Relaxed surfaces of PbHf9Zn3Pd (Amm2)

Miller indices refer to the conventional cell with roughly a = 3.2 Å, b = 3.2 Å, c = 108.2 Å. A slab's termination, or an adsorbate's site, needn't be the most stable one. Unless it was free, the lattice is the bulk crystal's, which may come from another functional.

A (001) slab (36 Hf, 4 Pb, 4 Pd and 12 Zn atoms), relaxed in r2SCAN+rVV10 with the first 48 atoms held:
56
Lattice="4.5612 0 0 0.011 4.5612 0 0 0 66.1172" pbc="T T F"
Hf 1.143 1.14 11.902
Hf 3.429 3.421 11.902
Zn 3.424 1.14 13.649
Zn 1.149 3.421 13.649
Hf 1.143 1.14 15.392
Hf 3.429 3.421 15.392
Hf 3.424 1.14 17.423
Hf 1.149 3.421 17.423
Pd 1.143 1.14 19.169
Pd 3.429 3.421 19.169
Hf 3.424 1.14 20.923
Hf 1.149 3.421 20.923
Hf 1.143 1.14 22.951
Hf 3.429 3.421 22.951
Zn 3.424 1.14 24.703
Zn 1.149 3.421 24.703
Hf 1.143 1.14 26.465
Hf 3.429 3.421 26.465
Hf 3.424 1.14 28.511
Hf 1.149 3.421 28.511
Zn 1.143 1.14 30.274
Zn 3.429 3.421 30.274
Hf 3.424 1.14 32.036
Hf 1.149 3.421 32.036
Hf 1.143 1.14 34.082
Hf 3.429 3.421 34.082
Zn 3.424 1.14 35.844
Zn 1.149 3.421 35.844
Hf 1.143 1.14 37.596
Hf 3.429 3.421 37.596
Hf 3.424 1.14 39.625
Hf 1.149 3.421 39.625
Pd 1.143 1.14 41.376
Pd 3.429 3.421 41.376
Hf 3.424 1.14 43.126
Hf 1.149 3.421 43.126
Hf 1.143 1.14 45.155
Hf 3.429 3.421 45.155
Zn 3.424 1.14 46.907
Zn 1.149 3.421 46.907
Hf 1.143 1.14 48.668
Hf 3.429 3.421 48.668
Hf 3.424 1.14 50.718
Hf 1.149 3.421 50.718
Zn 1.143 1.14 52.47
Zn 3.429 3.421 52.47
Hf 3.424 1.14 54.215
Hf 1.149 3.421 54.215
Pb 1.143 1.14 7.325
Pb 3.429 3.421 7.351
Hf 3.424 1.14 9.865
Hf 1.149 3.421 9.865
Hf 1.143 1.14 56.252
Hf 3.429 3.421 56.252
Pb 3.424 1.14 58.789
Pb 1.149 3.421 58.764

A (111) slab (90 Hf, 10 Pb, 10 Pd and 30 Zn atoms), relaxed in r2SCAN+rVV10 with the first 38 atoms held:
140
Lattice="4.5612 0 0 1.1375 54.2303 0 0 0 25.1952" pbc="T T F"
Hf 1.138 44.784 10.689
Zn 3.418 46.536 10.726
Hf 1.138 48.28 10.762
Hf 3.418 50.322 10.805
Pb 1.138 52.682 10.855
Pb 1.143 1.528 12.06
Hf 3.424 3.888 12.11
Hf 1.143 5.928 12.153
Zn 3.424 7.675 12.189
Hf 1.143 9.418 12.226
Hf 3.424 11.449 12.269
Pd 1.143 13.194 12.306
Hf 3.424 14.948 12.342
Hf 1.143 16.975 12.385
Zn 3.424 18.727 12.422
Hf 1.143 20.489 12.459
Hf 3.424 22.534 12.502
Zn 1.143 24.296 12.539
Hf 3.424 26.059 12.576
Hf 1.143 28.104 12.619
Zn 3.424 29.866 12.656
Hf 1.143 31.617 12.693
Hf 3.424 33.645 12.736
Pd 1.143 35.396 12.772
Hf 3.424 37.146 12.809
Hf 1.143 39.174 12.852
Zn 3.424 40.926 12.889
Hf 1.143 42.686 12.926
Hf 3.424 44.736 12.969
Zn 1.143 46.488 13.006
Hf 3.424 48.232 13.042
Hf 1.143 50.274 13.085
Pb 3.424 52.634 13.135
Pb 3.429 1.48 14.34
Hf 1.149 3.84 14.39
Hf 3.429 5.881 14.433
Zn 1.149 7.627 14.47
Hf 3.429 9.37 14.506
Pb 1.136 2.311 7.037
Zn 3.423 7.713 7.537
Zn 3.423 18.858 7.707
Hf 3.42 3.998 7.821
Hf 1.144 6.077 7.778
Hf 1.144 9.401 7.79
Hf 3.423 11.631 7.791
Pd 1.143 13.303 7.844
Zn 1.142 24.396 7.837
Hf 3.423 14.985 7.862
Zn 3.423 29.935 7.943
Hf 1.143 17.204 7.966
Hf 1.143 20.515 8.022
Hf 3.423 22.724 8.076
Hf 3.423 26.056 8.146
Pb 3.431 52.188 8.143
Hf 1.143 28.265 8.185
Zn 3.422 41.055 8.172
Hf 1.143 31.581 8.267
Hf 3.423 33.807 8.263
Pd 1.142 35.486 8.315
Hf 3.423 37.171 8.333
Hf 1.142 39.391 8.432
Zn 1.144 46.597 8.381
Hf 1.141 42.696 8.505
Hf 3.422 44.886 8.528
Hf 3.425 48.275 8.592
Hf 1.142 50.376 8.707
Pb 3.385 1.391 9.526
Hf 1.128 3.92 9.896
Hf 3.42 6.05 9.921
Hf 3.423 9.475 9.918
Pd 3.421 13.262 9.947
Zn 1.14 7.752 10.01
Hf 1.142 11.484 9.97
Hf 1.142 15.02 10.046
Hf 3.423 17.041 10.086
Hf 3.423 20.519 10.133
Zn 1.143 18.785 10.236
Hf 1.143 22.597 10.188
Hf 1.143 26.093 10.261
Hf 3.423 28.172 10.295
Zn 3.423 24.343 10.352
Hf 3.423 31.65 10.393
Hf 1.142 33.672 10.439
Pd 3.422 35.445 10.414
Zn 1.143 29.902 10.468
Hf 1.142 37.213 10.514
Hf 3.423 39.236 10.551
Hf 3.421 42.71 10.611
Zn 1.141 40.974 10.709
Hf 1.146 11.388 14.56
Hf 1.144 14.925 14.64
Zn 1.144 18.693 14.609
Pd 3.427 13.169 14.66
Hf 3.424 16.945 14.685
Zn 3.424 24.251 14.726
Hf 3.424 20.422 14.783
Hf 1.143 22.5 14.817
Zn 1.144 29.809 14.844
Hf 1.143 25.996 14.891
Hf 3.424 28.074 14.944
Hf 3.424 31.553 14.993
Hf 1.143 33.575 15.031
Pd 3.424 35.344 15.131
Hf 1.143 37.115 15.105
Zn 1.144 40.883 15.073
Hf 3.424 39.137 15.152
Zn 3.427 46.403 15.184
Hf 3.425 42.613 15.25
Hf 1.144 44.679 15.288
Hf 1.147 48.114 15.271
Hf 3.44 50.239 15.306
Pb 1.181 52.765 15.67
Hf 3.426 3.783 16.488
Hf 1.142 5.875 16.606
Hf 1.145 9.239 16.672
Hf 3.426 11.445 16.737
Zn 3.423 7.537 16.82
Pd 1.145 13.115 16.767
Hf 3.425 14.797 16.821
Hf 1.144 17.017 16.811
Hf 1.144 20.329 16.893
Hf 3.424 22.537 16.932
Hf 3.424 25.87 17.002
Pb 1.137 1.982 17.061
Zn 3.424 18.661 17.137
Hf 1.144 28.079 17.057
Hf 1.144 31.395 17.114
Zn 1.144 24.198 17.241
Hf 3.424 33.618 17.211
Pd 1.143 35.298 17.229
Hf 3.424 36.982 17.282
Hf 1.143 39.201 17.276
Zn 3.424 29.737 17.369
Hf 1.144 42.504 17.358
Hf 3.424 44.722 17.406
Hf 3.423 48.063 17.411
Hf 1.147 50.155 17.38
Zn 3.424 40.845 17.611
Zn 1.144 46.418 17.658
Pb 3.431 51.851 18.156

A (113) slab (90 Hf, 10 Pb, 10 Pd and 30 Zn atoms), relaxed in r2SCAN+rVV10 with the first 56 atoms held:
140
Lattice="4.5612 0 0 -1.1486 54.3261 0 0 0 27.3231" pbc="T T F"
Hf 3.407 28.438 11.45
Zn 1.126 30.196 11.561
Hf 3.407 31.944 11.671
Hf 1.126 33.969 11.799
Pd 3.407 35.717 11.909
Hf 1.126 37.463 12.019
Pb 1.132 1.764 12.052
Hf 3.407 39.488 12.147
Hf 3.413 4.12 12.201
Hf 1.132 6.157 12.329
Zn 1.126 41.237 12.258
Zn 3.413 7.901 12.439
Hf 3.407 42.994 12.368
Hf 1.132 9.641 12.549
Hf 1.126 45.04 12.497
Zn 3.407 46.789 12.608
Hf 3.413 11.668 12.677
Hf 1.126 48.53 12.718
Pd 1.132 13.41 12.787
Hf 3.407 50.568 12.846
Hf 3.413 15.161 12.897
Hf 1.132 17.185 13.025
Pb 1.126 52.924 12.995
Zn 3.413 18.933 13.135
Hf 1.132 20.692 13.246
Hf 3.413 22.734 13.375
Zn 1.132 24.493 13.486
Hf 3.413 26.252 13.597
Hf 1.132 28.294 13.726
Zn 3.413 30.053 13.837
Hf 1.132 31.801 13.947
Hf 3.413 33.825 14.075
Pd 1.132 35.573 14.185
Pb 3.418 1.621 14.328
Hf 3.413 37.319 14.295
Hf 1.132 39.345 14.423
Hf 1.138 3.976 14.477
Zn 3.413 41.093 14.534
Hf 3.418 6.014 14.605
Hf 1.132 42.85 14.644
Zn 1.138 7.757 14.715
Hf 3.418 9.497 14.825
Hf 3.413 44.897 14.774
Zn 1.132 46.646 14.884
Hf 1.138 11.525 14.953
Hf 3.413 48.386 14.994
Pd 3.418 13.267 15.063
Hf 1.132 50.425 15.122
Hf 1.138 15.017 15.173
Hf 3.418 17.041 15.301
Pb 3.413 52.78 15.271
Zn 1.138 18.79 15.411
Hf 3.418 20.548 15.522
Hf 1.138 22.59 15.651
Zn 3.418 24.349 15.762
Hf 1.138 26.108 15.873
Pb 1.136 2.75 7.119
Zn 3.415 8.129 7.803
Hf 3.418 4.376 7.953
Hf 1.136 6.469 7.966
Hf 1.134 9.805 8.117
Hf 3.414 12.034 8.206
Pd 1.133 13.706 8.335
Hf 3.413 15.385 8.425
Zn 3.412 19.263 8.432
Hf 1.131 17.598 8.619
Hf 1.131 20.904 8.816
Zn 1.13 24.793 8.791
Hf 3.411 23.109 8.965
Hf 3.41 26.429 9.185
Zn 3.408 30.316 9.195
Hf 1.128 28.616 9.297
Hf 1.127 31.996 9.511
Pb 3.429 1.696 9.608
Hf 3.407 34.196 9.639
Pd 1.127 35.852 9.727
Hf 3.407 37.508 9.848
Zn 3.408 41.412 9.887
Hf 1.133 4.26 10.008
Hf 1.127 39.703 9.998
Hf 3.415 6.374 10.106
Hf 3.414 9.795 10.246
Hf 1.127 43.069 10.211
Pb 3.423 52.525 10.199
Zn 1.134 8.067 10.261
Hf 3.408 45.236 10.344
Zn 1.128 46.944 10.267
Hf 1.132 11.798 10.379
Pd 3.412 13.569 10.431
Hf 1.132 15.33 10.606
Hf 3.412 48.62 10.55
Hf 3.412 17.348 10.732
Hf 1.127 50.715 10.758
Hf 3.412 20.818 10.926
Zn 1.131 19.081 10.956
Hf 1.131 22.895 11.066
Zn 3.411 24.627 11.312
Hf 1.129 26.373 11.296
Hf 3.415 28.177 16.038
Zn 1.134 29.912 16.011
Hf 3.414 31.639 16.244
Hf 1.133 33.658 16.367
Pd 3.413 35.424 16.541
Hf 3.418 3.83 16.564
Hf 1.132 37.195 16.589
Hf 3.412 39.214 16.719
Zn 1.131 40.96 16.713
Hf 1.133 5.916 16.774
Hf 1.136 9.288 16.979
Hf 3.412 42.679 16.963
Pb 1.122 2.03 17.133
Zn 3.417 7.577 17.055
Hf 3.418 11.481 17.128
Hf 1.13 44.741 17.084
Zn 3.41 46.472 17.061
Pd 1.137 13.136 17.248
Hf 1.129 48.172 17.214
Hf 3.418 14.789 17.332
Hf 3.411 50.282 17.321
Hf 1.137 16.988 17.461
Hf 1.137 20.356 17.673
Pb 1.115 52.85 17.718
Zn 3.418 18.668 17.785
Hf 3.417 22.523 17.81
Hf 3.417 25.913 18.025
Zn 1.136 24.201 18.118
Hf 1.135 28.097 18.143
Hf 1.134 31.393 18.354
Zn 3.415 29.721 18.549
Hf 3.414 33.61 18.545
Pd 1.132 35.289 18.634
Hf 3.412 36.971 18.757
Hf 1.131 39.188 18.845
Hf 1.13 42.486 19.066
Zn 3.412 40.817 19.246
Hf 3.41 44.7 19.204
Hf 3.408 48.055 19.352
Hf 1.126 50.162 19.372
Zn 1.129 46.383 19.518
Pb 3.408 51.799 20.198

A (011) slab (72 Hf, 8 Pb, 8 Pd and 24 Zn atoms), relaxed in r2SCAN+rVV10 with the first 40 atoms held:
112
Lattice="3.2292 0 0 0 54.2422 0 0 0 27.7674" pbc="T T F"
Zn 1.615 46.502 11.596
Hf 1.615 50.287 11.709
Hf 0 3.863 11.941
Zn 0 7.649 12.054
Hf 0 11.423 12.166
Hf 0 14.921 12.27
Zn 0 18.699 12.382
Hf 0 22.505 12.495
Hf 0 26.029 12.6
Zn 0 29.836 12.713
Hf 0 33.614 12.825
Hf 0 37.114 12.929
Zn 0 40.893 13.041
Hf 0 44.703 13.154
Hf 0 48.198 13.258
Pb 0 52.598 13.389
Pb 1.615 1.456 13.481
Hf 1.615 5.855 13.612
Hf 1.615 9.344 13.715
Pd 1.615 13.119 13.828
Hf 1.615 16.9 13.94
Hf 1.615 20.412 14.044
Zn 1.615 24.219 14.157
Hf 1.615 28.026 14.27
Hf 1.615 31.538 14.375
Pd 1.615 35.317 14.487
Hf 1.615 39.094 14.599
Hf 1.615 42.605 14.703
Zn 1.615 46.406 14.816
Hf 1.615 50.191 14.929
Hf 0 3.767 15.161
Zn 0 7.554 15.274
Hf 0 11.327 15.386
Hf 0 14.825 15.49
Zn 0 18.603 15.602
Hf 0 22.41 15.715
Hf 0 25.933 15.82
Zn 0 29.74 15.933
Hf 0 33.518 16.045
Hf 0 37.018 16.149
Hf 1.615 17.261 7.615
Hf 1.615 20.483 7.678
Zn 1.615 24.409 7.855
Hf 1.615 28.351 7.907
Hf 1.615 31.666 8.029
Pd 1.615 35.504 8.241
Hf 1.615 39.351 8.257
Hf 1.615 42.669 8.336
Zn 1.615 46.632 8.407
Hf 1.615 50.236 8.656
Zn 0 7.694 8.826
Hf 0 4.096 8.892
Hf 0 11.513 9.026
Hf 0 15.123 9.032
Hf 0 22.483 9.209
Zn 0 18.825 9.298
Hf 0 26.257 9.315
Zn 0 29.937 9.585
Hf 0 33.72 9.571
Hf 0 37.207 9.673
Hf 0 44.703 9.842
Zn 0 40.976 9.915
Pb 0 52.636 9.893
Pb 1.615 1.629 10
Hf 0 48.239 10.051
Hf 1.615 6.007 10.4
Hf 1.615 9.456 10.445
Pd 1.615 13.214 10.403
Hf 1.615 17.013 10.776
Hf 1.615 20.497 10.885
Zn 1.615 24.32 10.877
Hf 1.615 28.148 11.099
Hf 1.615 31.646 11.183
Pd 1.615 35.415 11.279
Hf 1.615 39.179 11.409
Hf 1.615 42.692 11.519
Zn 0 40.831 16.269
Hf 0 44.589 16.333
Hf 0 48.057 16.405
Hf 1.615 5.813 16.759
Pb 0 52.452 16.759
Pb 1.615 1.431 16.871
Hf 1.615 9.248 16.878
Pd 1.615 13.165 17.07
Hf 1.615 16.744 17.212
Zn 1.615 24.124 17.319
Hf 1.615 20.381 17.35
Hf 1.615 27.853 17.578
Hf 1.615 31.451 17.617
Hf 1.615 38.998 17.833
Pd 1.615 35.209 17.862
Zn 1.615 46.267 17.938
Hf 1.615 42.58 18
Hf 1.615 49.941 18.153
Hf 0 3.85 18.418
Zn 0 7.51 18.402
Hf 0 11.227 18.563
Hf 0 14.676 18.771
Zn 0 18.506 18.782
Hf 0 22.392 18.879
Hf 0 25.754 18.982
Zn 0 29.67 19.114
Hf 0 33.382 19.184
Hf 0 36.973 19.282
Zn 0 40.692 19.433
Hf 0 44.557 19.522
Hf 0 47.871 19.584
Hf 1.615 5.847 19.959
Hf 1.615 9.155 20.038
Pd 1.615 12.848 20.062
Pb 0 50.765 20.769
Pb 1.615 2.918 21.006

A (115) slab (90 Hf, 10 Pb, 10 Pd and 30 Zn atoms), relaxed in r2SCAN+rVV10 with the first 74 atoms held:
140
Lattice="4.5612 0 0 1.1265 54.5173 0 0 0 29.4183" pbc="T T F"
Hf 1.11 43.797 11.805
Pb 1.121 2.378 12.036
Hf 1.115 23.513 11.965
Hf 3.391 45.836 12.02
Zn 3.396 25.265 12.15
Zn 1.11 47.579 12.203
Hf 3.402 4.726 12.283
Hf 1.115 27.019 12.334
Hf 3.391 49.314 12.385
Hf 1.121 6.756 12.497
Hf 3.396 29.053 12.548
Hf 1.11 51.345 12.599
Zn 3.402 8.493 12.679
Zn 1.115 30.806 12.732
Pb 3.391 53.692 12.846
Hf 1.121 10.227 12.862
Hf 3.396 32.548 12.916
Hf 3.402 12.247 13.074
Hf 1.115 34.565 13.128
Pd 1.121 13.983 13.257
Pd 3.396 36.307 13.311
Hf 3.402 15.728 13.44
Hf 1.115 38.047 13.494
Hf 1.121 17.744 13.652
Hf 3.396 40.065 13.706
Zn 3.402 19.487 13.835
Zn 1.115 41.808 13.889
Hf 1.121 21.239 14.02
Hf 3.396 43.559 14.073
Hf 3.402 23.274 14.234
Pb 3.407 2.14 14.304
Hf 1.115 45.598 14.288
Zn 1.121 25.027 14.418
Zn 3.396 47.341 14.471
Hf 1.126 4.487 14.551
Hf 3.402 26.78 14.602
Hf 1.115 49.075 14.654
Hf 3.407 6.517 14.765
Hf 1.121 28.815 14.816
Zn 1.126 8.255 14.947
Hf 3.396 51.107 14.867
Zn 3.402 30.567 15
Hf 3.407 9.988 15.13
Pb 1.115 53.454 15.114
Hf 1.121 32.309 15.184
Hf 1.126 12.009 15.342
Hf 3.402 34.327 15.396
Pd 3.407 13.745 15.525
Pd 1.121 36.069 15.579
Hf 1.126 15.489 15.708
Hf 3.402 37.809 15.762
Hf 3.407 17.506 15.92
Hf 1.121 39.827 15.974
Zn 1.126 19.249 16.103
Zn 3.402 41.569 16.157
Hf 3.407 21.001 16.288
Hf 1.121 43.32 16.342
Hf 1.126 23.036 16.502
Pb 1.132 1.901 16.572
Hf 3.402 45.359 16.556
Zn 3.407 24.788 16.686
Zn 1.121 47.102 16.739
Hf 3.413 4.249 16.819
Hf 1.126 26.542 16.87
Hf 3.402 48.837 16.922
Hf 1.132 6.279 17.033
Hf 3.407 28.576 17.084
Hf 1.121 50.868 17.135
Zn 3.413 8.016 17.215
Zn 1.126 30.329 17.269
Hf 1.132 9.75 17.398
Pb 3.402 53.215 17.382
Hf 3.407 32.071 17.452
Hf 3.413 11.77 17.61
Pb 1.123 3.655 7.098
Hf 3.403 5.196 8.034
Zn 3.402 8.923 8.054
Hf 1.123 7.275 8.154
Hf 1.122 10.583 8.439
Hf 3.402 12.803 8.628
Pd 1.121 14.469 8.82
Hf 3.401 16.144 8.976
Zn 3.399 20.017 9.135
Hf 1.119 18.343 9.268
Pb 3.405 2.471 9.64
Hf 1.118 21.621 9.615
Hf 3.397 23.798 9.824
Zn 1.117 25.512 9.806
Hf 1.122 4.959 10.094
Hf 3.397 27.177 10.181
Hf 3.402 7.076 10.291
Hf 1.116 29.335 10.407
Zn 3.396 31.027 10.369
Zn 1.121 8.758 10.513
Hf 3.402 10.479 10.568
Hf 1.121 12.474 10.786
Hf 1.116 32.693 10.76
Pd 3.401 14.253 10.906
Hf 3.396 34.885 10.98
Pd 1.115 36.534 11.137
Hf 1.12 15.993 11.156
Hf 3.395 38.187 11.325
Hf 3.4 18.004 11.365
Zn 3.393 42.111 11.545
Hf 1.114 40.382 11.567
Zn 1.119 19.719 11.671
Hf 3.399 21.452 11.714
Pd 1.128 13.468 17.696
Hf 1.124 34.075 17.676
Hf 3.408 15.137 17.844
Pd 3.404 35.835 17.924
Hf 1.122 37.593 18.049
Hf 1.127 17.348 18.076
Hf 3.402 39.602 18.26
Zn 1.121 41.346 18.329
Hf 1.126 20.716 18.427
Zn 3.407 19.024 18.464
Hf 3.407 22.876 18.655
Hf 3.401 43.054 18.652
Hf 1.12 45.107 18.86
Zn 3.401 46.832 18.902
Zn 1.126 24.541 19.035
Hf 3.407 26.247 19.009
Hf 1.12 48.518 19.125
Hf 1.126 28.405 19.237
Hf 3.4 50.634 19.326
Zn 3.406 30.048 19.631
Hf 1.125 31.752 19.596
Hf 3.405 33.944 19.847
Pb 1.118 53.128 19.788
Pd 1.123 35.606 20.017
Hf 3.403 37.283 20.208
Hf 1.121 39.488 20.386
Hf 1.121 42.771 20.746
Zn 3.402 41.095 20.849
Hf 3.401 44.977 20.976
Hf 3.399 48.298 21.257
Zn 1.12 46.64 21.368
Hf 1.119 50.39 21.381
Pb 3.399 51.942 22.309

A (115) slab (90 Hf, 10 Pb, 10 Pd and 30 Zn atoms), relaxed in r2SCAN+rVV10 with the first 51 atoms held:
140
Lattice="4.5612 0 0 1.1265 54.5173 0 0 0 26.3945" pbc="T T F"
Hf 1.132 31.832 11.116
Hf 1.138 11.532 11.275
Hf 3.413 33.85 11.329
Pd 3.418 13.268 11.457
Pd 1.132 35.592 11.512
Hf 1.138 15.012 11.641
Hf 3.413 37.332 11.695
Hf 3.418 17.029 11.853
Hf 1.132 39.35 11.907
Zn 1.138 18.771 12.036
Zn 3.413 41.092 12.09
Hf 3.418 20.524 12.22
Hf 1.132 42.843 12.274
Hf 1.138 22.559 12.434
Pb 1.143 1.424 12.505
Hf 3.413 44.882 12.489
Zn 3.418 24.311 12.619
Zn 1.132 46.625 12.672
Hf 3.424 3.772 12.752
Hf 1.138 26.065 12.803
Hf 3.413 48.36 12.854
Hf 1.143 5.802 12.965
Hf 3.418 28.099 13.017
Zn 3.424 7.539 13.148
Hf 1.132 50.391 13.068
Zn 1.138 29.852 13.201
Hf 1.143 9.273 13.33
Pb 3.413 52.738 13.315
Hf 3.418 31.594 13.385
Hf 3.424 11.293 13.543
Hf 1.138 33.611 13.597
Pd 1.143 13.029 13.725
Pd 3.418 35.353 13.78
Hf 3.424 14.774 13.909
Hf 1.138 37.093 13.963
Hf 1.143 16.79 14.121
Hf 3.418 39.111 14.175
Zn 3.424 18.533 14.304
Zn 1.138 40.854 14.358
Hf 1.143 20.285 14.489
Hf 3.418 42.605 14.542
Hf 3.424 22.32 14.703
Pb 3.429 1.186 14.773
Hf 1.138 44.644 14.757
Zn 1.143 24.073 14.887
Zn 3.418 46.387 14.94
Hf 1.149 3.533 15.02
Hf 3.424 25.826 15.071
Hf 1.138 48.121 15.123
Hf 3.429 5.563 15.234
Hf 1.143 27.861 15.285
Pb 1.132 2.672 7.535
Zn 1.137 19.3 7.688
Hf 3.418 21.03 7.873
Zn 3.417 24.844 7.936
Hf 1.133 43.272 7.96
Hf 1.137 23.178 8.072
Hf 3.414 45.443 8.1
Zn 1.137 47.184 8.073
Pb 3.415 52.606 8.229
Hf 1.136 26.461 8.394
Hf 3.417 4.281 8.468
Zn 3.42 7.977 8.505
Zn 1.134 30.334 8.526
Hf 3.417 48.743 8.505
Hf 1.141 6.342 8.617
Hf 3.416 28.656 8.62
Hf 1.129 50.791 8.749
Hf 1.141 9.645 8.916
Hf 3.414 31.951 8.99
Hf 3.419 11.864 9.119
Hf 1.132 34.158 9.181
Pd 1.139 13.512 9.292
Pd 3.413 35.812 9.339
Hf 3.419 15.158 9.457
Hf 1.132 37.471 9.523
Zn 3.418 18.877 9.602
Hf 1.138 17.3 9.719
Zn 1.132 41.227 9.738
Hf 3.413 39.65 9.751
Hf 1.137 20.782 9.921
Pb 3.374 1.567 9.953
Hf 3.413 43.076 9.958
Hf 3.418 22.865 10.168
Hf 1.133 45.137 10.217
Hf 1.125 4.004 10.54
Zn 1.137 24.565 10.462
Hf 3.417 26.302 10.492
Zn 3.415 46.826 10.51
Hf 1.133 48.536 10.63
Hf 1.136 28.37 10.714
Hf 3.418 6.118 10.753
Pb 1.121 53.106 10.845
Hf 3.405 50.65 10.856
Zn 1.138 7.805 10.983
Hf 3.42 9.526 11.033
Zn 3.414 30.079 11.028
Zn 1.146 7.314 15.333
Hf 3.429 50.211 15.281
Zn 3.422 29.613 15.363
Hf 3.425 9.02 15.628
Hf 1.139 31.319 15.671
Hf 1.144 11.011 15.824
Pb 1.172 52.697 15.799
Hf 3.419 33.326 15.878
Pd 3.425 12.722 16.037
Pd 1.139 35.077 16.105
Hf 1.143 14.529 16.165
Hf 3.419 36.823 16.223
Hf 3.424 16.559 16.427
Hf 1.138 38.843 16.459
Hf 3.423 19.998 16.648
Zn 1.143 18.432 16.654
Hf 1.136 42.344 16.673
Zn 3.417 40.763 16.752
Hf 1.143 22.156 16.859
Hf 3.415 44.487 16.931
Hf 3.426 3.312 17.111
Zn 3.423 23.832 17.232
Hf 1.142 25.548 17.213
Zn 1.134 46.181 17.267
Hf 3.412 47.907 17.253
Hf 1.142 5.398 17.374
Hf 3.422 27.72 17.408
Hf 1.135 50.002 17.35
Pb 1.138 1.464 17.522
Hf 1.143 8.684 17.737
Zn 3.422 6.99 17.785
Hf 3.421 30.984 17.774
Zn 1.141 29.3 17.884
Hf 3.424 10.877 18.009
Pd 1.143 12.527 18.148
Hf 1.139 33.181 18.051
Pd 3.419 34.852 18.214
Hf 3.424 14.205 18.3
Pb 3.42 51.6 18.268
Hf 1.143 16.395 18.422
Hf 1.138 36.493 18.401
Hf 3.419 38.665 18.511
Zn 1.139 40.356 18.699

A (117) slab (90 Hf, 10 Pb, 10 Pd and 30 Zn atoms), relaxed in r2SCAN+rVV10 with the first 90 atoms held:
140
Lattice="4.5612 0 0 -1.1596 54.8027 0 0 0 31.1266" pbc="T T F"
Hf 3.402 34.48 11.835
Zn 1.126 19.386 11.918
Hf 3.413 4.369 12.013
Pd 1.121 36.213 12.09
Hf 3.407 21.129 12.175
Hf 1.132 6.389 12.31
Hf 3.402 37.944 12.345
Hf 1.126 23.153 12.473
Zn 3.413 8.117 12.564
Hf 1.121 39.952 12.641
Zn 3.407 24.897 12.729
Hf 1.132 9.841 12.818
Zn 3.402 41.685 12.896
Hf 1.126 26.641 12.986
Hf 3.413 11.851 13.114
Hf 1.121 43.427 13.152
Hf 3.407 28.665 13.284
Pd 1.132 13.578 13.368
Zn 1.126 30.408 13.541
Hf 3.402 45.455 13.451
Hf 3.413 15.314 13.624
Zn 1.121 47.189 13.706
Hf 3.407 32.141 13.796
Pb 3.418 1.702 13.925
Hf 1.132 17.32 13.919
Hf 3.402 48.915 13.96
Hf 1.126 34.148 14.091
Zn 3.413 19.053 14.174
Hf 1.138 4.037 14.269
Pd 3.407 35.881 14.347
Hf 1.121 50.935 14.258
Hf 1.132 20.797 14.431
Hf 3.418 6.056 14.566
Hf 1.126 37.612 14.601
Pb 3.402 53.27 14.601
Hf 3.413 22.821 14.729
Zn 1.138 7.785 14.821
Hf 3.407 39.619 14.897
Zn 1.132 24.564 14.986
Hf 3.418 9.509 15.074
Hf 3.413 26.308 15.243
Zn 1.126 41.353 15.152
Hf 1.138 11.519 15.37
Hf 3.407 43.095 15.409
Hf 1.132 28.333 15.541
Pd 3.418 13.246 15.625
Hf 1.126 45.123 15.707
Zn 3.413 30.076 15.797
Hf 1.138 14.981 15.88
Zn 3.407 46.857 15.962
Hf 1.132 31.809 16.052
Pb 1.143 1.369 16.181
Hf 3.418 16.988 16.175
Hf 1.126 48.582 16.217
Hf 3.413 33.816 16.348
Zn 1.138 18.721 16.431
Hf 3.424 3.705 16.525
Hf 3.407 50.603 16.514
Pd 1.132 35.549 16.603
Hf 3.418 20.464 16.687
Hf 1.143 5.724 16.822
Hf 3.413 37.28 16.858
Pb 1.126 52.938 16.858
Hf 1.138 22.489 16.985
Zn 3.424 7.452 17.077
Zn 3.418 24.232 17.242
Hf 1.132 39.287 17.153
Hf 1.143 9.177 17.331
Zn 3.413 41.021 17.408
Hf 1.138 25.976 17.499
Hf 3.424 11.187 17.627
Hf 1.132 42.762 17.665
Hf 3.418 28.001 17.797
Pd 1.143 12.914 17.881
Hf 3.413 44.791 17.964
Hf 3.424 14.649 18.136
Zn 1.138 29.744 18.053
Zn 1.132 46.525 18.219
Hf 3.418 31.477 18.309
Pb 3.429 1.037 18.438
Hf 1.143 16.656 18.432
Hf 3.413 48.25 18.473
Hf 1.138 33.484 18.604
Zn 3.424 18.389 18.687
Hf 1.132 50.271 18.77
Hf 1.143 20.132 18.944
Pd 3.418 35.216 18.859
Hf 1.138 36.947 19.114
Pb 3.413 52.606 19.114
Hf 3.424 22.156 19.242
Hf 3.412 5.079 7.708
Zn 3.412 8.833 7.885
Hf 1.132 7.166 7.985
Hf 1.131 10.392 8.425
Hf 3.412 12.568 8.692
Pd 1.13 14.228 8.946
Hf 3.411 15.884 9.182
Pb 3.413 2.549 9.263
Hf 1.129 18.07 9.518
Zn 3.409 19.784 9.55
Hf 1.132 4.78 9.741
Hf 1.128 21.39 10.032
Hf 3.414 6.797 10.088
Hf 3.408 23.534 10.346
Zn 1.133 8.467 10.428
Zn 1.127 25.24 10.393
Hf 3.413 10.173 10.539
Hf 1.131 12.169 10.843
Hf 3.407 26.885 10.84
Pd 3.411 13.922 11.032
Hf 1.126 29.029 11.156
Zn 3.406 30.73 11.175
Hf 1.13 15.67 11.349
Pb 1.132 1.916 11.503
Hf 3.41 17.669 11.633
Hf 1.125 32.348 11.639
Hf 3.415 38.959 19.421
Zn 1.141 23.856 19.558
Hf 3.42 25.581 19.623
Zn 1.134 40.706 19.571
Hf 1.138 27.738 19.938
Hf 3.413 42.403 19.961
Hf 1.131 44.444 20.257
Zn 3.419 29.372 20.398
Hf 1.138 31.082 20.433
Zn 3.411 46.164 20.365
Hf 1.129 47.84 20.661
Hf 3.418 33.261 20.762
Hf 3.411 49.954 20.95
Pd 1.137 34.898 21.02
Hf 3.417 36.552 21.25
Hf 1.135 38.746 21.531
Pb 1.131 52.418 21.534
Hf 1.132 42.028 22.041
Zn 3.414 40.345 22.06
Hf 3.411 44.225 22.364
Zn 1.13 45.872 22.829
Hf 3.408 47.527 22.777
Hf 1.128 49.606 22.999
Pb 3.408 51.133 23.977
